Relaxed surfaces of NaSn2P3O12 (R-3)

Miller indices refer to the conventional cell with roughly a = 8.5 Å, c = 22.5 Å. A slab's termination, or an adsorbate's site, needn't be the most stable one. Unless it was free, the lattice is the bulk crystal's, which may come from another functional.

A (01-12) slab (4 Na, 48 O, 12 P and 8 Sn atoms), relaxed in r2SCAN with the first 28 atoms held:
72
Lattice="8.573 0 0 0 8.9731 0 0 0 27.2055" pbc="T T F"
O 0.686 8.909 11.373
O 2.628 1.406 11.49
O 3.16 4.21 11.588
Sn 4.287 2.516 11.782
Sn 0 7.037 11.805
O 5.799 3.841 12.146
O 5.435 0.918 12.226
P 7.328 3.871 12.318
P 5.547 8.368 12.315
O 7.698 5.344 12.439
O 7.023 8.084 12.62
O 4.672 7.774 13.432
Na 0 0.782 13.603
O 7.71 3.11 13.594
Na 4.287 5.269 13.603
O 0.863 7.429 13.611
O 3.901 2.764 13.774
O 1.55 2.454 14.585
O 0.875 5.194 14.767
P 3.026 2.17 14.891
P 1.245 6.667 14.888
O 3.138 0.647 14.979
O 2.774 6.697 15.06
Sn 0 3.501 15.4
Sn 4.287 8.022 15.423
O 5.413 6.328 15.618
O 5.945 0.159 15.716
O 7.887 1.629 15.833
O 4.96 2.353 7.326
O 8.163 6.776 7.554
Na 8.12 8.948 7.876
O 5.798 6.483 8.401
O 5.328 0.207 8.65
P 5.473 1.79 8.57
P 7.324 6.236 8.65
O 7.095 1.865 8.667
O 7.415 4.683 8.818
Sn 4.397 7.555 9.309
O 1.093 1.438 9.399
Sn 8.483 3.124 9.358
O 1.621 4.17 9.548
O 3.478 5.776 9.562
O 2.623 8.517 9.721
O 4.896 2.407 9.867
O 7.683 6.931 10.001
P 1.792 0.582 10.499
P 2.474 5.053 10.474
O 5.107 7.563 11.112
O 1.668 6.092 11.245
O 8.067 3.067 11.255
O 0.488 7.462 15.938
O 6.864 4.41 15.951
O 3.452 2.975 16.101
P 6.787 0.979 16.71
P 6.125 5.491 16.72
O 0.907 3.72 17.177
O 5.964 2.056 17.446
O 3.781 8.089 17.391
O 7.012 6.331 17.646
O 5.089 4.81 17.676
O 7.407 0.074 17.792
Sn 4.203 2.962 17.879
Sn 0.125 7.49 17.85
O 1.314 5.957 18.343
O 1.52 8.832 18.303
P 1.226 4.361 18.548
P 3.064 8.793 18.599
O 3.467 1.323 18.653
O 2.786 4.055 18.806
Na 3.792 6.061 19.259
O 0.359 3.988 19.662
O 3.402 8.091 19.854

A (10-14) slab (6 Na, 72 O, 18 P and 12 Sn atoms), relaxed in r2SCAN:
108
Lattice="8.573 0 0 0 12.4102 0 0 0 28.0846" pbc="T T F"
O 3.899 3.575 7.578
O 4.7 7.167 7.564
O 4.565 9.721 7.6
O 1.783 2.119 7.673
O 6.818 8.51 7.93
O 4.058 1.052 8.027
P 3.127 2.334 8.234
O 6.645 4.951 8.235
P 5.367 8.477 8.196
Sn 4.68 5.274 8.29
O 2.018 11.144 8.256
Sn 3.977 11.464 8.414
Na 0.435 1.18 9.322
O 7.666 2.877 9.432
Na 8.231 7.411 9.376
O 1.251 8.922 9.406
O 3.361 5.982 9.531
O 5.614 11.754 9.458
P 6.937 4.136 9.571
P 1.667 10.317 9.569
O 5.092 8.44 9.733
O 3.021 2.621 9.772
O 5.406 3.941 10.001
O 3.135 10.421 10.249
O 0.728 11.256 10.333
O 7.506 5.204 10.516
O 1.447 5.883 10.942
P 2.956 6.034 11.013
P 5.66 12.186 10.953
O 7.107 0.153 11.203
O 4.738 0.961 11.249
Sn 4.196 2.972 11.367
Sn 4.338 9.169 11.441
O 3.336 7.369 11.664
O 3.616 4.906 11.817
O 5.225 10.996 11.815
O 0.924 1.038 11.865
O 8.091 7.372 11.998
Sn 8.571 5.401 12.231
Sn 0.026 11.644 12.205
O 0.597 3.461 12.259
O 7.796 9.793 12.284
O 5.807 8.236 12.461
O 2.843 2.352 12.746
P 1.299 2.215 12.77
P 7.304 8.436 12.762
O 5.508 3.004 12.925
O 1.725 11.07 13.117
O 3.583 9.427 13.323
O 6.956 5.04 13.373
O 1.155 5.863 13.809
O 7.621 12.222 13.866
Na 4.287 0.849 14.042
P 6.095 3.945 14
Na 4.287 7.054 14.042
P 2.478 10.163 14.085
O 0.952 1.885 14.219
O 7.418 8.244 14.276
O 1.617 9.068 14.711
O 4.99 4.68 14.762
O 6.848 3.037 14.968
O 3.065 11.103 15.159
P 1.269 5.671 15.322
O 5.73 11.755 15.339
P 7.274 11.892 15.314
O 2.766 5.871 15.624
O 0.777 4.314 15.8
O 7.976 10.646 15.826
Sn 8.547 2.463 15.879
Sn 0.002 8.706 15.853
O 0.482 6.735 16.087
O 7.649 0.66 16.22
O 3.348 3.112 16.269
O 4.957 9.201 16.267
O 5.237 6.738 16.421
Sn 4.235 4.938 16.644
Sn 4.377 11.135 16.717
O 3.835 0.736 16.836
O 1.466 1.544 16.881
P 2.913 1.921 17.132
P 5.617 8.073 17.072
O 7.126 8.224 17.143
O 1.067 8.903 17.569
O 7.845 2.852 17.752
O 5.438 3.686 17.836
O 3.167 10.166 18.083
O 5.552 11.486 18.313
O 3.481 5.667 18.352
P 6.906 3.79 18.516
P 1.636 9.971 18.514
O 2.959 2.353 18.626
O 5.212 8.125 18.554
O 7.322 5.186 18.679
Na 0.342 6.696 18.709
O 0.907 11.23 18.653
Na 8.138 0.517 18.763
Sn 4.596 2.644 19.671
O 6.555 2.963 19.829
Sn 3.893 8.833 19.794
O 1.928 9.157 19.85
P 3.206 5.631 19.889
P 5.446 11.773 19.851
O 4.515 0.645 20.058
O 1.755 5.597 20.155
O 6.79 11.989 20.411
O 4.008 4.386 20.485
O 3.873 6.94 20.52
O 4.674 10.533 20.506

A (01-12) slab (4 Na, 48 O, 12 P and 8 Sn atoms), relaxed in r2SCAN with the first 28 atoms held:
72
Lattice="8.573 0 0 0 8.9731 0 0 0 27.0433" pbc="T T F"
O 5.991 1.258 11.249
O 4.973 4.031 11.381
O 6.915 5.501 11.498
O 7.446 8.305 11.597
Sn 4.287 2.159 11.814
Sn 0 6.611 11.791
O 1.148 5.014 12.235
O 1.513 7.936 12.154
P 1.26 3.491 12.323
P 3.041 7.967 12.326
O 3.411 0.466 12.447
O 2.737 3.206 12.629
O 0.386 2.896 13.441
Na 0 0.391 13.611
O 5.15 2.551 13.62
Na 4.287 4.878 13.611
O 3.423 7.205 13.603
O 8.187 6.86 13.782
O 5.836 6.549 14.594
O 5.162 0.316 14.775
P 5.532 1.789 14.896
P 7.313 6.265 14.899
O 7.425 4.742 14.988
O 7.06 1.819 15.068
Sn 0 3.144 15.432
Sn 4.287 7.596 15.409
O 1.127 1.45 15.626
O 1.658 4.255 15.724
O 7.846 2.303 7.367
O 0.779 6.771 7.438
O 3.93 1.956 7.509
Na 0.148 8.961 7.501
Na 4.165 4.091 7.906
O 1.627 1.564 8.491
P 3.15 1.376 8.628
O 1.018 4.475 8.578
P 1.273 5.995 8.6
O 2.89 5.999 8.65
O 3.268 8.787 8.719
Sn 0.068 2.753 9.099
O 5.414 5.555 9.417
Sn 4.27 7.241 9.375
O 5.959 8.309 9.539
O 7.893 0.849 9.658
O 6.89 3.632 9.776
O 0.723 6.604 9.918
O 3.558 2.04 9.973
P 6.807 0.209 10.496
P 6.085 4.667 10.517
O 0.815 2.81 11.036
O 3.793 7.179 11.265
O 4.823 2.604 15.984
O 3.552 5.769 16.02
O 2.553 8.477 15.97
O 7.725 6.995 16.16
P 1.785 0.572 16.724
P 2.434 5.064 16.797
O 5.212 7.864 17.163
O 7.974 3.27 17.432
O 1.535 6.045 17.57
O 0.721 8.901 17.635
O 2.653 1.399 17.678
Sn 4.296 2.517 17.859
O 3.063 4.115 17.854
Sn 8.42 7.14 17.962
O 5.519 1.08 18.426
P 7.242 3.987 18.548
O 5.719 3.845 18.582
P 5.45 8.451 18.58
O 7.709 5.402 18.864
O 6.967 8.098 18.913
O 4.506 8.033 19.616
